Relaxed structures: Pca21 Bi2MoO6(110) on P42/mnm TiO2(100)

1 cell of Bi2MoO6(110) on 7 of TiO2(100), with [001] along [01-1]; the film is strained by +2.2% and −0.6% in the plane and −0.1% along its normal. The learned potential PET-MAD placed the film on the substrate, for up to three pairs of terminations. DFT then relaxed up to 6 Å on each side of the interface, with the rest of the substrate held and the rest of the film rigid, and the same atoms of each slab alone.

The interface (32 Bi, 16 Mo, 208 O and 56 Ti atoms), relaxed in r2SCAN+rVV10:
312
Lattice="2.9574 4.5875 0 -14.787 9.175 0 0 0 53.76" pbc="T T F"
O -0.002 1.715 6.845
O -8.874 6.302 6.845
O -5.917 6.302 6.845
O -2.959 6.302 6.845
O -0.002 6.302 6.845
O -11.831 10.89 6.845
O -8.874 10.89 6.845
Ti -1.482 2.211 7.82
Ti -10.354 6.798 7.82
Ti -7.397 6.798 7.82
Ti -4.44 6.798 7.82
Ti -1.482 6.798 7.82
Ti -13.312 11.386 7.82
Ti -10.354 11.386 7.82
O -2.955 3.413 8.602
O 0.003 3.413 8.602
O -11.827 8 8.602
O -8.869 8 8.602
O -5.912 8 8.602
O -2.955 8 8.602
O -11.827 12.588 8.602
O -1.478 1.005 9.188
O -7.393 5.592 9.188
O -4.435 5.592 9.188
O -1.478 5.592 9.188
O -13.307 10.18 9.188
O -10.35 10.18 9.188
O -7.392 10.18 9.188
Ti -5.924 4.555 10.062
Ti -2.967 4.555 10.062
Ti -0.01 4.555 10.062
Ti -11.839 9.142 10.062
Ti -8.882 9.142 10.062
Ti -5.924 9.142 10.062
Ti -11.839 13.73 10.062
O -4.437 3.74 10.956
O -1.479 3.74 10.956
O 1.478 3.74 10.956
O -13.309 8.327 10.956
O -10.352 8.327 10.956
O -7.394 8.327 10.956
O -4.437 8.327 10.956
O 0 1.45 11.47
O -8.872 6.037 11.47
O -5.914 6.037 11.47
O -2.957 6.037 11.47
O 0 6.037 11.47
O -11.829 10.625 11.47
O -8.872 10.625 11.47
Ti -1.479 2.294 12.375
Ti 1.479 2.294 12.375
Ti -10.351 6.881 12.375
Ti -7.394 6.881 12.375
Ti -4.436 6.881 12.375
Ti -1.479 6.881 12.375
Ti -10.351 11.469 12.375
O -2.957 3.192 13.273
O 0 3.192 13.273
O -11.83 7.779 13.273
O -8.872 7.779 13.273
O -5.915 7.779 13.273
O -2.957 7.779 13.273
O -11.83 12.367 13.273
O -7.394 5.485 13.771
O -4.436 5.485 13.771
O -1.479 5.485 13.771
O 1.479 5.485 13.771
O -13.308 10.073 13.771
O -10.351 10.073 13.771
O -7.394 10.073 13.771
Ti 0 0 14.669
Ti -5.915 4.588 14.669
Ti -2.957 4.588 14.669
Ti 0 4.588 14.669
Ti -11.83 9.175 14.669
Ti -8.872 9.175 14.669
Ti -5.915 9.175 14.669
O -4.436 3.689 15.567
O -1.479 3.689 15.567
O 1.479 3.69 15.567
O -13.308 8.277 15.567
O -10.351 8.277 15.567
O -7.394 8.277 15.567
O -4.436 8.277 15.567
O 0 1.396 16.064
O -8.872 5.983 16.064
O -5.915 5.983 16.064
O -2.957 5.983 16.064
O 0 5.983 16.064
O -11.83 10.571 16.064
O -8.872 10.571 16.064
Ti -1.479 2.294 16.962
Ti 1.479 2.294 16.962
Ti -10.351 6.881 16.962
Ti -7.394 6.881 16.962
Ti -4.436 6.881 16.962
Ti -1.479 6.881 16.962
Ti -10.351 11.469 16.962
O -2.957 3.192 17.86
O 0 3.192 17.86
O -11.83 7.779 17.86
O -8.872 7.779 17.86
O -5.915 7.779 17.86
O -2.957 7.779 17.86
O -11.83 12.367 17.86
O -7.394 5.485 18.358
O -4.436 5.485 18.358
O -1.479 5.485 18.358
O 1.479 5.485 18.358
O -13.308 10.073 18.358
O -10.351 10.073 18.358
O -7.394 10.073 18.358
Ti 0 0 19.256
Ti -5.915 4.588 19.256
Ti -2.957 4.588 19.256
Ti 0 4.588 19.256
Ti -11.83 9.175 19.256
Ti -8.872 9.175 19.256
Ti -5.915 9.175 19.256
O -4.438 3.721 20.14
O 1.479 3.712 20.125
O -13.299 8.287 20.137
O -7.385 8.307 20.15
O -4.452 8.279 20.136
O -1.478 3.719 20.163
O -10.347 8.3 20.157
O -11.824 10.585 20.648
O -0.033 1.425 20.682
O -8.879 6.02 20.69
O -5.934 5.994 20.684
O -2.944 5.981 20.679
O 0.009 5.999 20.718
O -8.847 10.577 20.689
Ti 1.395 2.291 21.534
Ti -4.429 6.806 21.451
Ti -10.358 11.386 21.486
Ti -1.51 2.407 21.647
Ti -10.31 6.882 21.616
Ti -7.449 6.938 21.603
Ti -1.425 6.78 21.666
O -2.985 7.865 22.345
O -11.793 12.47 22.339
O -0.002 3.302 22.443
O -11.837 7.857 22.41
O -5.88 7.864 22.42
O -2.982 3.269 22.49
O -8.882 7.886 22.454
O -13.265 10.258 22.923
O -7.419 5.668 22.979
O -4.42 5.677 23.048
O -1.478 1.088 23.082
O -1.527 5.623 23.094
O -7.37 10.237 23.093
O -10.345 10.264 23.051
Ti -5.896 4.576 23.571
Ti -11.851 13.711 23.628
Ti -11.771 9.121 23.693
Ti -5.936 9.059 23.775
Ti 0.088 4.542 24.015
Ti -3.018 4.568 24.064
Ti -8.845 9.191 24.06
O 1.599 3.756 24.63
O -4.618 3.82 24.687
O -10.422 8.433 24.738
O -7.318 8.356 24.705
O -1.475 3.766 24.807
O -13.327 8.752 24.774
O -4.363 8.7 24.851
O 0.018 5.633 25.7
O -8.851 10.259 25.723
O -2.998 5.55 25.764
Mo -1.417 5.089 26.655
Bi -3.32 8.149 26.758
Bi -13.325 8.287 26.963
Mo -9.534 9.471 27.21
O -11.302 9.768 27.155
O -8.905 7.859 27.3
O -6.703 5.512 27.494
O -5.288 7.891 27.494
O -13.993 10.242 27.451
O -12.486 12.65 27.453
O -1.07 3.655 27.587
O -1.551 6.325 27.897
Bi -1.248 0.905 28.247
Bi -5.793 9.951 28.22
O -8.841 10.436 28.528
O -3.56 4.063 29.031
Bi -12.693 11.172 29.002
Bi -5.418 6.471 29.169
O -10.41 12.544 29.234
O -10.623 8.322 29.332
O -3.187 7.848 29.449
O 1.371 3.929 29.89
O -7.582 6.129 29.917
O -0.059 1.667 29.968
Mo -4.413 2.89 29.965
O -6.111 8.462 29.968
O -0.258 6.077 30.173
Mo -11.86 7.441 30.161
Bi -0.608 3.865 30.769
Bi -8.16 8.381 30.989
O -10.533 10.693 30.994
O -7.848 10.698 30.951
O -2.725 5.821 31.148
O -4.314 3.605 31.6
Bi -7.511 4.739 31.633
O -12.164 8.446 31.592
O -5.452 5.974 31.726
Bi -0.092 0.259 31.799
O -12.914 10.77 32.408
O 0.64 4.364 32.516
Mo -3.789 5.55 32.513
O -8.274 6.582 32.52
Mo -11.168 10.149 32.54
O -0.875 2.087 32.639
O -6.813 8.89 32.622
O -9.931 8.773 32.815
Bi -10.318 6.458 33.341
O -3.563 7.028 33.444
O -2.712 4.418 33.53
Bi -2.943 1.968 33.57
O -10.464 11.294 33.683
O -5.245 4.861 34.099
Bi 0.644 2.934 34.168
O -11.978 13.385 34.218
O -12.153 9.133 34.29
Bi -6.865 7.495 34.373
O -4.858 8.845 34.892
O -0.122 4.826 35.111
O -9.047 7.073 35.107
O -1.621 2.552 35.222
Mo -13.438 8.348 35.213
Mo -3.095 8.335 35.201
O -7.603 9.377 35.212
O -1.767 7.034 35.34
Bi -2.163 4.686 35.922
Bi -9.648 9.26 36.137
O -9.407 11.674 36.078
O -12.067 11.681 36.166
O -4.209 6.743 36.321
O -13.661 9.446 36.586
O -5.786 4.513 36.784
Bi -9.036 5.642 36.763
O -6.922 6.901 36.871
Bi -1.67 1.144 36.982
O 0.355 2.537 37.588
O -0.878 5.306 37.696
Mo -5.307 6.491 37.693
O -9.792 7.524 37.7
Mo -12.687 11.091 37.72
O -2.393 3.029 37.819
O -8.331 9.832 37.803
O -11.449 9.715 37.995
Bi -11.836 7.401 38.522
O -5.081 7.97 38.625
O -4.231 5.36 38.71
Bi -4.461 2.91 38.75
O -11.982 12.236 38.864
Bi -0.874 3.876 39.349
O -6.763 5.803 39.28
O 1.291 5.152 39.398
O -13.671 10.075 39.471
Bi -8.383 8.437 39.554
O -6.376 9.787 40.072
O -1.641 5.768 40.291
O -10.565 8.015 40.288
Mo -0.169 0.116 40.394
O -3.139 3.494 40.403
Mo -4.613 9.277 40.382
O -9.121 10.319 40.392
O -3.286 7.976 40.52
Bi -3.681 5.628 41.103
O 1.106 3.479 41.248
Bi -11.166 10.202 41.317
O -10.925 12.616 41.259
O -0.402 1.215 41.75
O -5.701 7.694 41.697
O -8.443 7.917 41.849
O -7.31 5.492 41.938
Bi -10.522 6.592 41.951
Bi -3.193 2.042 42.188
Mo 0.684 2.866 42.857
O -2.345 6.165 42.905
Mo -7.001 7.521 42.902
O -3.874 3.922 43.02
O -11.24 8.486 42.979
O -12.877 10.67 42.978
O -9.834 10.799 43.028
O -1.072 3.301 43.072
Bi -13.453 8.368 43.729
O -6.908 9.017 43.771
O 1.498 4.059 43.856
Bi -5.999 3.788 43.977
O -8.784 6.882 44.065
O -6.142 6.388 44.203
Bi -2.59 4.761 44.64
O -0.022 6.112 44.715
Bi -10.189 9.46 44.73
O 0.202 1.527 44.923
O -3.291 6.715 45.369
O -11.121 11.415 45.387
O -4.708 4.528 45.501
Mo -8.85 5.816 45.55
O -12.231 9.046 45.46
Mo -1.516 1.106 45.646
O -4.949 8.802 45.578
O -7.517 10.341 46.11
Bi -5.278 6.562 46.156
Bi -12.899 10.938 46.359
O 1.451 4.119 46.476
O -7.954 6.756 46.7
O -1.519 2.234 46.92

The strained slab of Pca21 Bi2MoO6(110) alone (32 Bi, 16 Mo and 96 O atoms), relaxed in r2SCAN+rVV10:
144
Lattice="2.9574 4.5875 0 -14.787 9.175 0 0 0 34.56" pbc="T T F"
O -1.3 5.145 6.782
O -9.146 10.681 7.079
O -3.765 4.073 7.297
Bi -3.118 8.098 7.393
O -8.949 7.962 7.629
Bi -13.377 8.388 7.586
Mo -2.305 4.722 8.087
Mo -9.601 9.443 8.211
O -11.452 9.598 8.155
O -5.101 7.87 8.296
O -12.493 12.617 8.259
O -6.417 5.313 8.364
O -14.085 10.257 8.371
O -2.598 6.452 8.807
O -1.304 3.598 9.049
Bi -5.629 9.881 9.03
Bi -1.367 0.859 9.12
O -10.191 12.141 9.548
O -8.659 9.954 9.693
Bi -12.675 11.129 9.774
O -3.822 4.111 9.897
Bi -5.263 6.481 10.025
O -10.432 7.967 9.962
O 1.321 3.897 10.718
O -0.48 6.043 10.684
O -7.499 6.151 10.724
O -3.367 7.997 10.744
O -0.199 1.611 10.846
O -6.093 8.521 10.76
Mo -8.801 11.851 10.827
Mo -4.577 2.876 10.889
Bi -0.667 3.745 11.566
Bi -8.131 8.353 11.788
O -10.537 10.748 11.835
O -7.826 10.716 11.895
O -2.71 5.787 11.972
O -12.134 8.507 12.04
O -4.18 3.497 12.501
Bi -7.521 4.712 12.461
O -5.415 5.909 12.544
Bi -0.14 0.209 12.66
O -12.908 10.758 13.243
Mo -3.783 5.538 13.348
O 0.646 4.352 13.351
O -8.268 6.57 13.355
Mo -11.162 10.137 13.375
O -0.868 2.075 13.474
O -6.807 8.878 13.458
O -9.925 8.761 13.65
Bi -10.312 6.447 14.177
O -3.556 7.016 14.28
Bi -2.937 1.956 14.405
O -2.706 4.406 14.366
O -10.458 11.282 14.519
O -5.238 4.849 14.935
Bi 0.65 2.922 15.004
O -12.147 9.121 15.125
O -11.972 13.373 15.053
Bi -6.859 7.483 15.209
O -4.852 8.833 15.727
O -0.116 4.814 15.946
O -9.041 7.062 15.943
Mo -13.431 8.337 16.049
Mo -3.089 8.323 16.037
O -7.597 9.365 16.047
O -1.614 2.54 16.058
O -1.761 7.022 16.175
Bi -2.157 4.675 16.758
O -9.4 11.662 16.914
Bi -9.641 9.248 16.972
O -12.061 11.669 17.002
O -4.203 6.731 17.156
O -13.655 9.434 17.422
O -5.78 4.501 17.619
Bi -9.03 5.63 17.598
O -6.916 6.889 17.707
Bi -1.664 1.132 17.818
O 0.361 2.525 18.424
O -0.872 5.294 18.532
Mo -5.301 6.48 18.529
O -9.786 7.512 18.536
O -8.325 9.82 18.638
Mo -12.68 11.079 18.556
O -2.387 3.018 18.655
O -11.443 9.703 18.831
Bi -11.83 7.389 19.357
O -4.224 5.348 19.546
O -5.074 7.958 19.461
Bi -4.455 2.898 19.586
O -11.976 12.224 19.699
O -6.756 5.791 20.116
Bi -0.868 3.864 20.184
O 1.297 5.14 20.234
O -13.665 10.063 20.306
Bi -8.377 8.425 20.39
O -6.37 9.775 20.908
O -1.634 5.756 21.127
O -10.559 8.004 21.123
Mo -0.163 0.104 21.23
O -3.133 3.482 21.238
Mo -4.607 9.265 21.218
O -9.115 10.307 21.228
O -3.279 7.964 21.356
Bi -3.675 5.617 21.938
O 1.112 3.467 22.084
O -10.919 12.604 22.095
Bi -11.16 10.19 22.153
O -5.695 7.682 22.533
O -0.395 1.204 22.585
O -8.437 7.905 22.684
O -7.303 5.48 22.774
Bi -10.515 6.58 22.786
Bi -3.187 2.03 23.024
Mo 0.691 2.854 23.692
O -2.339 6.153 23.74
Mo -6.995 7.509 23.738
O -11.234 8.474 23.814
O -12.871 10.658 23.814
O -1.066 3.289 23.908
O -3.868 3.91 23.855
O -9.827 10.787 23.864
Bi -13.446 8.356 24.565
O -6.902 9.005 24.606
O 1.504 4.047 24.691
Bi -5.993 3.776 24.812
O -8.778 6.87 24.901
O -6.136 6.376 25.038
Bi -2.583 4.749 25.476
O -0.016 6.1 25.551
Bi -10.183 9.448 25.566
O 0.208 1.515 25.759
O -3.284 6.703 26.205
O -11.115 11.403 26.223
O -4.702 4.516 26.337
O -12.225 9.034 26.296
Mo -8.844 5.805 26.385
O -4.942 8.79 26.414
Mo -1.51 1.095 26.482
O -7.511 10.329 26.946
Bi -5.272 6.55 26.991
Bi -12.893 10.926 27.195
O 1.457 4.107 27.312
O -7.948 6.744 27.535
O -1.513 2.222 27.756

The interface (32 Bi, 16 Mo, 208 O and 56 Ti atoms), relaxed in r2SCAN+rVV10:
312
Lattice="2.9574 4.5875 0 -14.787 9.175 0 0 0 53.76" pbc="T T F"
O -0.002 1.715 6.896
O -8.874 6.302 6.896
O -5.917 6.302 6.896
O -2.959 6.302 6.896
O -0.002 6.302 6.896
O -11.831 10.89 6.896
O -8.874 10.89 6.896
Ti -1.482 2.211 7.871
Ti -10.354 6.798 7.871
Ti -7.397 6.798 7.871
Ti -4.44 6.798 7.871
Ti -1.482 6.798 7.871
Ti -13.312 11.386 7.871
Ti -10.354 11.386 7.871
O -2.955 3.413 8.653
O 0.003 3.413 8.653
O -11.827 8 8.653
O -8.869 8 8.653
O -5.912 8 8.653
O -2.955 8 8.653
O -11.827 12.588 8.653
O -1.478 1.005 9.239
O -7.393 5.592 9.239
O -4.435 5.592 9.239
O -1.478 5.592 9.239
O -13.307 10.18 9.239
O -10.35 10.18 9.239
O -7.392 10.18 9.239
Ti -5.924 4.555 10.113
Ti -2.967 4.555 10.113
Ti -0.01 4.555 10.113
Ti -11.839 9.142 10.113
Ti -8.882 9.142 10.113
Ti -5.924 9.142 10.113
Ti -11.839 13.73 10.113
O -4.437 3.74 11.007
O -1.479 3.74 11.007
O 1.478 3.74 11.007
O -13.309 8.327 11.007
O -10.352 8.327 11.007
O -7.394 8.327 11.007
O -4.437 8.327 11.007
O 0 1.45 11.521
O -8.872 6.037 11.521
O -5.914 6.037 11.521
O -2.957 6.037 11.521
O 0 6.037 11.521
O -11.829 10.625 11.521
O -8.872 10.625 11.521
Ti -1.479 2.294 12.426
Ti 1.479 2.294 12.426
Ti -10.351 6.881 12.426
Ti -7.394 6.881 12.426
Ti -4.436 6.881 12.426
Ti -1.479 6.881 12.426
Ti -10.351 11.469 12.426
O -2.957 3.192 13.324
O 0 3.192 13.324
O -11.83 7.779 13.324
O -8.872 7.779 13.324
O -5.915 7.779 13.324
O -2.957 7.779 13.324
O -11.83 12.367 13.324
O -7.394 5.485 13.822
O -4.436 5.485 13.822
O -1.479 5.485 13.822
O 1.479 5.485 13.822
O -13.308 10.073 13.822
O -10.351 10.073 13.822
O -7.394 10.073 13.822
Ti 0 0 14.72
Ti -5.915 4.588 14.72
Ti -2.957 4.588 14.72
Ti 0 4.588 14.72
Ti -11.83 9.175 14.72
Ti -8.872 9.175 14.72
Ti -5.915 9.175 14.72
O -4.436 3.689 15.618
O -1.479 3.689 15.618
O 1.479 3.69 15.618
O -13.308 8.277 15.618
O -10.351 8.277 15.618
O -7.394 8.277 15.618
O -4.436 8.277 15.618
O 0 1.396 16.116
O -8.872 5.983 16.116
O -5.915 5.983 16.116
O -2.957 5.983 16.116
O 0 5.983 16.116
O -11.83 10.571 16.116
O -8.872 10.571 16.116
Ti -1.479 2.294 17.014
Ti 1.479 2.294 17.014
Ti -10.351 6.881 17.014
Ti -7.394 6.881 17.014
Ti -4.436 6.881 17.014
Ti -1.479 6.881 17.014
Ti -10.351 11.469 17.014
O -2.957 3.192 17.912
O 0 3.192 17.912
O -11.83 7.779 17.912
O -8.872 7.779 17.912
O -5.915 7.779 17.912
O -2.957 7.779 17.912
O -11.83 12.367 17.912
O -7.394 5.485 18.409
O -4.436 5.485 18.409
O -1.479 5.485 18.409
O 1.479 5.485 18.409
O -13.308 10.073 18.409
O -10.351 10.073 18.409
O -7.394 10.073 18.409
Ti 0 0 19.307
Ti -5.915 4.588 19.307
Ti -2.957 4.588 19.307
Ti 0 4.588 19.307
Ti -11.83 9.175 19.307
Ti -8.872 9.175 19.307
Ti -5.915 9.175 19.307
O -4.432 3.695 20.188
O -1.477 3.707 20.2
O 1.486 3.716 20.197
O -13.326 8.268 20.173
O -10.352 8.301 20.184
O -7.387 8.301 20.211
O -4.434 8.3 20.182
O -0.008 1.425 20.747
O -5.94 6.011 20.738
O -2.954 5.99 20.72
O -11.855 10.569 20.736
O -8.856 10.556 20.73
O -8.861 5.991 20.768
O 0.017 5.98 20.75
Ti -1.481 6.807 21.546
Ti -10.347 11.393 21.483
Ti -4.521 6.881 21.586
Ti -1.438 2.286 21.676
Ti 1.418 2.365 21.66
Ti -10.293 6.782 21.715
Ti -7.433 6.994 21.702
O -2.967 3.289 22.428
O -11.861 7.868 22.358
O -2.929 7.887 22.41
O -11.787 12.46 22.448
O -0.016 3.298 22.499
O -8.895 7.852 22.512
O -5.918 7.894 22.517
O -4.414 5.685 22.997
O -13.336 10.264 23.035
O -7.407 5.673 23.14
O -1.456 5.702 23.137
O -10.332 10.274 23.096
O -1.47 1.065 23.164
O -7.429 10.208 23.156
Ti -11.818 9.162 23.588
Ti -5.938 4.546 23.694
Ti -2.896 4.545 23.722
Ti -11.833 13.637 23.825
Ti 0.036 4.604 24.143
Ti -5.842 9.124 24.071
Ti -8.954 9.193 24.111
O 1.581 3.732 24.714
O -1.578 3.806 24.741
O -10.544 8.355 24.665
O -4.322 8.386 24.732
O -4.442 4.139 24.816
O -7.398 8.301 24.863
O -13.207 8.652 24.877
O -8.943 10.054 25.762
O 0.027 5.459 25.895
O -8.949 5.595 25.854
Bi -12.011 7.98 26.687
Mo -7.358 9.413 26.722
O 0.049 2.803 26.858
Bi -4.316 3.366 26.895
Mo -0.576 4.363 27.258
O -2.345 4.812 27.307
O -3.472 7.701 27.506
O -12.409 9.907 27.539
O -10.996 12.27 27.529
O -4.99 5.273 27.568
O -6.743 8.041 27.61
O -7.761 10.542 28.015
Bi 0.328 0.542 28.271
Bi -7.061 5.112 28.277
O -9.422 8.171 28.506
O 0.276 5.008 28.668
O -1.461 2.928 28.884
Bi -3.675 6.224 29.042
O -4.253 2.66 29.123
Bi -11.119 10.827 29.179
O -11.864 7.735 29.739
Mo -10.099 7.287 29.844
O -4.414 8.204 29.937
Mo -2.694 2.514 30.046
O -5.895 5.911 30.036
O -13.261 10.504 29.981
O -11.803 12.805 30.031
O -9.1 5.753 30.096
Bi -6.39 8.098 30.822
O -1.764 1.296 31.039
Bi 0.956 3.503 31.05
O -2.735 3.984 31.002
O -9.522 8.245 31.22
O -1.362 6.377 31.567
Bi -13.15 9.075 31.663
O -11.123 10.32 31.714
O -8.338 10.692 31.74
Bi -5.872 4.516 31.833
O -3.936 5.791 32.359
O 0.8 1.772 32.579
O -5.168 8.607 32.575
O 2.259 4.085 32.69
Mo -2.173 5.281 32.669
O -6.681 6.323 32.68
Mo -9.558 9.882 32.681
O -0.845 3.98 32.807
Bi -1.241 1.633 33.39
O -8.485 8.621 33.546
Bi -8.726 6.206 33.604
O -11.145 8.627 33.634
O -3.287 3.689 33.788
O -9.781 10.979 34.054
Bi -5.157 7.176 34.23
O -6 3.847 34.339
O -1.906 6.047 34.251
Bi -12.578 11.853 34.45
O -13.51 8.658 35.056
O 0.044 2.252 35.164
Mo -4.385 3.438 35.161
Mo -11.764 8.037 35.188
O -5.912 9.057 35.168
O 1.487 4.563 35.287
O -7.409 6.778 35.27
O -10.527 6.661 35.463
Bi -7.957 8.934 35.989
O -4.159 4.916 36.093
O -3.308 2.306 36.178
Bi -0.581 4.443 36.218
O -11.06 9.182 36.331
O -2.883 7.337 36.748
Bi 0.048 0.822 36.816
O -12.574 11.273 36.866
O -9.791 11.609 36.938
Bi -7.461 5.383 37.022
O -5.454 6.733 37.54
O -0.719 2.714 37.759
Mo -3.691 6.223 37.85
O -6.686 9.549 37.755
O 0.741 5.027 37.87
O -8.199 7.265 37.86
Mo -11.076 10.824 37.862
O -2.363 4.922 37.988
Bi -2.759 2.575 38.571
O -10.003 9.563 38.727
Bi -10.244 7.148 38.785
O -12.664 9.569 38.814
O -4.805 4.631 38.969
O -11.3 11.921 39.235
O -3.425 6.989 39.432
Bi -6.675 8.117 39.411
O -7.519 4.789 39.52
Bi 0.691 3.62 39.631
O -0.241 0.425 40.236
O -1.474 3.195 40.345
Mo -5.904 4.38 40.341
O -7.431 9.999 40.349
Mo -13.283 8.979 40.368
O -0.031 5.505 40.468
O -8.927 7.72 40.451
O -12.045 7.603 40.643
Bi -9.475 9.876 41.17
O -5.677 5.858 41.273
O -4.827 3.248 41.359
Bi -2.035 5.367 41.402
O -12.635 10.077 41.581
O 0.661 3.067 41.916
O -4.457 8.327 41.906
Bi -1.416 1.772 42.025
O -11.34 12.446 42.083
Bi -9.011 6.292 42.214
O -3.804 5.827 42.936
O -6.878 7.53 42.943
O -8.172 10.465 42.942
Mo -5.111 7.107 42.99
Mo -12.718 11.888 43.041
O -2.119 3.641 43.1
O -0.758 5.95 43.133
O -9.675 8.184 43.059
Bi -4.299 3.617 43.806
O 0.393 1.609 43.916
Bi -11.739 8.038 44.024
O 1.824 4.023 44.146
O -11.765 10.679 44.191
O -5.906 5.489 44.373
O -4.516 7.771 44.602
Bi -8.347 9.044 44.709
O -8.861 5.661 44.765
Bi -1.093 4.769 44.903
O -3.206 4.633 45.406
O -9.043 10.993 45.455
Mo 0.143 0.923 45.579
Mo -7.262 5.542 45.578
O -1.789 6.793 45.649
O -10.438 8.762 45.56
O -10.806 13.077 45.792
O -1.485 1.155 46.123
Bi -11.053 10.804 46.207
Bi -3.779 6.589 46.272
O -7.024 7.081 46.329
O 1.114 1.992 46.546
O -6.959 4.354 46.861

The strained slab of Pca21 Bi2MoO6(110) alone (32 Bi, 16 Mo and 96 O atoms), relaxed in r2SCAN+rVV10:
144
Lattice="2.9574 4.5875 0 -14.787 9.175 0 0 0 34.56" pbc="T T F"
O -8.899 8.533 6.885
O -0.046 5.829 7.319
O -6.459 9.73 7.414
Bi -4.391 3.425 7.636
O 0.316 3.106 7.725
Bi -11.533 7.933 7.678
O -2.409 4.585 8.073
Mo -7.848 9.036 8.167
Mo -0.583 4.479 8.282
O -3.52 7.667 8.288
O -12.158 9.865 8.304
O -5.077 5.322 8.389
O -10.616 12.298 8.377
Bi -14.279 9.706 8.981
O -8.588 10.535 9.005
Bi -7.16 5.088 9.118
O -7.191 7.716 9.215
O -9.982 8.114 9.281
O -4.192 2.746 9.671
O -1.393 2.71 9.696
Bi -3.708 6.199 9.828
O -0.026 4.988 9.937
Bi -10.991 10.865 10.004
O -6.412 10.235 10.681
O -13.271 10.467 10.743
Mo -2.692 2.4 10.797
Mo -10.352 7.154 10.803
O -4.478 8.11 10.766
O -11.856 12.858 10.754
O -5.946 5.808 10.907
O -12.076 7.7 10.858
Bi -6.467 7.899 11.625
Bi 0.913 3.5 11.828
O -2.727 3.883 11.752
O -1.773 1.286 11.938
O -9.474 8.12 11.973
O -1.427 6.319 12.31
Bi -13.301 9.049 12.463
O -11.065 10.252 12.521
O -8.274 10.593 12.54
Bi -5.929 4.409 12.682
O -3.943 5.752 13.174
O 0.792 1.732 13.393
O -5.175 8.568 13.39
O 2.252 4.046 13.505
Mo -2.18 5.241 13.484
O -6.688 6.284 13.494
Mo -9.565 9.843 13.496
O -0.853 3.94 13.622
Bi -1.248 1.593 14.204
Bi -8.733 6.167 14.419
O -11.153 8.587 14.448
O -8.492 8.581 14.361
O -3.294 3.649 14.603
O -9.789 10.94 14.869
Bi -5.164 7.136 15.045
O -1.913 6.007 15.066
O -6.007 3.808 15.154
Bi -12.585 11.813 15.265
O -13.517 8.619 15.871
O 0.037 2.213 15.979
Mo -4.393 3.398 15.975
Mo -11.772 7.997 16.003
O -5.92 9.018 15.983
O 1.479 4.524 16.102
O -7.416 6.738 16.085
O -10.534 6.621 16.277
Bi -7.964 8.895 16.804
O -4.166 4.877 16.907
O -3.316 2.266 16.993
Bi -0.589 4.404 17.032
O -11.067 9.143 17.146
Bi 0.04 0.782 17.631
O -2.89 7.297 17.562
O -12.581 11.234 17.68
Bi -7.468 5.343 17.836
O -9.799 11.569 17.753
O -5.462 6.694 18.355
O -0.726 2.675 18.574
O -6.693 9.51 18.57
O 0.734 4.988 18.685
Mo -3.698 6.183 18.664
O -8.206 7.226 18.675
Mo -11.084 10.785 18.676
O -2.371 4.882 18.803
Bi -2.766 2.535 19.385
O -10.01 9.523 19.541
Bi -10.251 7.109 19.6
O -12.671 9.53 19.629
O -4.813 4.591 19.784
O -11.307 11.882 20.049
O -3.432 6.949 20.247
Bi -6.682 8.078 20.226
O -7.526 4.75 20.334
Bi 0.684 3.58 20.445
O -0.248 0.386 21.051
O -1.481 3.155 21.159
Mo -5.911 4.34 21.156
Mo -13.29 8.939 21.183
O -7.438 9.96 21.163
O -0.039 5.465 21.282
O -8.935 7.68 21.266
O -12.052 7.563 21.458
Bi -9.482 9.837 21.984
O -5.684 5.819 22.088
O -4.834 3.208 22.173
Bi -2.042 5.327 22.217
O -12.642 10.037 22.396
O 0.654 3.027 22.731
O -4.464 8.287 22.72
Bi -1.423 1.733 22.84
O -11.347 12.406 22.897
Bi -9.018 6.252 23.028
O -3.811 5.787 23.75
Mo -5.118 7.067 23.804
O -6.886 7.491 23.758
O -8.179 10.425 23.757
O -2.126 3.602 23.914
O -0.765 5.91 23.948
O -9.682 8.144 23.873
Mo -12.726 11.849 23.856
Bi -4.306 3.578 24.621
O 0.386 1.57 24.73
Bi -11.746 7.998 24.839
O 1.817 3.983 24.961
O -11.772 10.639 25.006
O -5.913 5.45 25.187
O -4.523 7.731 25.417
Bi -8.354 9.004 25.524
O -8.868 5.621 25.579
Bi -1.1 4.73 25.718
O -3.214 4.593 26.22
O -9.051 10.954 26.269
Mo 0.136 0.883 26.394
Mo -7.269 5.503 26.393
O -10.445 8.722 26.375
O -1.797 6.753 26.464
O -10.813 13.038 26.606
O -1.492 1.116 26.937
Bi -11.06 10.764 27.022
Bi -3.786 6.55 27.086
O -7.031 7.042 27.144
O 1.107 1.953 27.361
O -4.009 8.902 27.675
